Relaxed surfaces of LaAs2CuZn (P3m1)

Miller indices refer to the conventional cell with roughly a = 4.2 Å, c = 6.9 Å. A slab's termination, or an adsorbate's site, needn't be the most stable one. Unless it was free, the lattice is the bulk crystal's, which may come from another functional.

A (01-11) slab (10 As, 5 Cu, 5 La and 5 Zn atoms), relaxed in r2SCAN with the first 10 atoms held:
25
Lattice="4.1936 0 0 -2.0968 7.8382 0 0 0 30.444" pbc="T T F"
La 2.097 1.681 12.081
As 0 3.971 12.25
Zn 2.097 5.208 12.969
Cu 0 0.132 14.257
As 2.097 1.248 15.039
La 0 3.364 15.299
As 2.097 5.654 15.468
Zn 0 6.891 16.187
Cu 2.097 1.815 17.475
As 0 2.931 18.258
As 0 5.707 8.609
Cu 2.097 4.548 8.729
La 2.097 7.758 8.876
As 2.098 2.152 9.013
Zn 0 3.403 9.73
Cu 0 6.306 11.04
As 2.097 7.4 11.84
La 2.097 5.054 18.466
As 0 7.323 18.69
Zn 0 0.719 19.366
Cu 0 3.695 20.65
As 2.096 4.783 21.541
La 0 6.867 21.626
Zn 2.097 2.408 21.722
As 0 1.173 21.894

A (11-20) slab (12 As, 6 Cu, 6 La and 6 Zn atoms), relaxed in r2SCAN:
30
Lattice="6.9461 0 0 0 7.2635 0 0 0 26.1239" pbc="T T F"
As 5.22 2.398 7.711
As 1.954 4.891 7.752
La 6.931 7.226 7.873
Zn 2.893 2.662 8.282
Cu 4.356 4.638 8.289
La 0.018 3.627 9.812
As 1.882 1.147 9.902
Cu 4.618 1.245 9.874
Zn 2.672 6.002 9.864
As 5.232 6.11 9.933
Zn 2.704 2.402 12.024
As 5.174 2.434 11.992
As 1.962 4.832 12.008
Cu 4.572 4.861 12.019
La 0.001 0.003 12.078
La 0.001 3.635 14.046
As 1.962 1.2 14.116
Cu 4.572 1.229 14.105
Zn 2.704 6.034 14.1
As 5.174 6.065 14.132
As 5.232 2.479 16.191
As 1.882 4.778 16.222
Zn 2.672 2.37 16.26
Cu 4.618 4.876 16.25
La 0.018 7.259 16.312
Cu 4.356 1.006 17.835
Zn 2.893 6.294 17.842
La 6.931 3.594 18.251
As 1.954 1.259 18.372
As 5.22 6.03 18.413

A (0001) slab (4 As, 2 Cu, 2 La and 2 Zn atoms), relaxed in r2SCAN with the first 4 atoms held:
10
Lattice="4.1936 0 0 -2.0968 3.6317 0 0 0 27.681" pbc="T T F"
As 0 2.421 12.152
Zn 2.097 1.211 12.915
Cu 0 2.421 14.766
As 2.097 1.211 15.392
Cu 0 2.421 8.111
As 2.097 1.211 8.351
La 0 0 10.127
La 0 0 17.099
As 0 2.421 19.275
Zn 2.097 1.211 19.569

A (01-12) slab (12 As, 6 Cu, 6 La and 6 Zn atoms), relaxed in r2SCAN with the first 10 atoms held:
30
Lattice="4.1936 0 0 0 10.0502 0 0 0 29.1949" pbc="T T F"
As 2.097 7.471 12.84
Zn 0 8.874 13.125
La 0 5.249 13.413
Cu 0 1.853 13.461
As 2.097 3.161 13.845
As 0 0.046 15.35
Zn 2.097 1.448 15.635
La 2.097 7.873 15.923
Cu 2.097 4.478 15.971
As 0 5.785 16.355
As 2.097 2.197 7.793
Zn 0 3.334 8.341
La 0 10.035 8.353
As 2.097 7.988 8.708
Cu 0 6.957 9.175
As 0 4.832 10.335
Zn 2.097 6.291 10.591
La 2.097 2.593 10.913
Cu 2.097 9.278 10.88
As 0 0.512 11.305
As 2.097 2.686 17.873
Zn 0 4.065 18.181
La 0 0.491 18.408
Cu 0 7.126 18.45
As 2.097 8.458 18.897
Zn 2.097 6.325 19.961
As 0 5.214 20.458
Cu 2.097 10.04 20.759
La 2.097 3.035 20.947
As 0 1.022 21.352
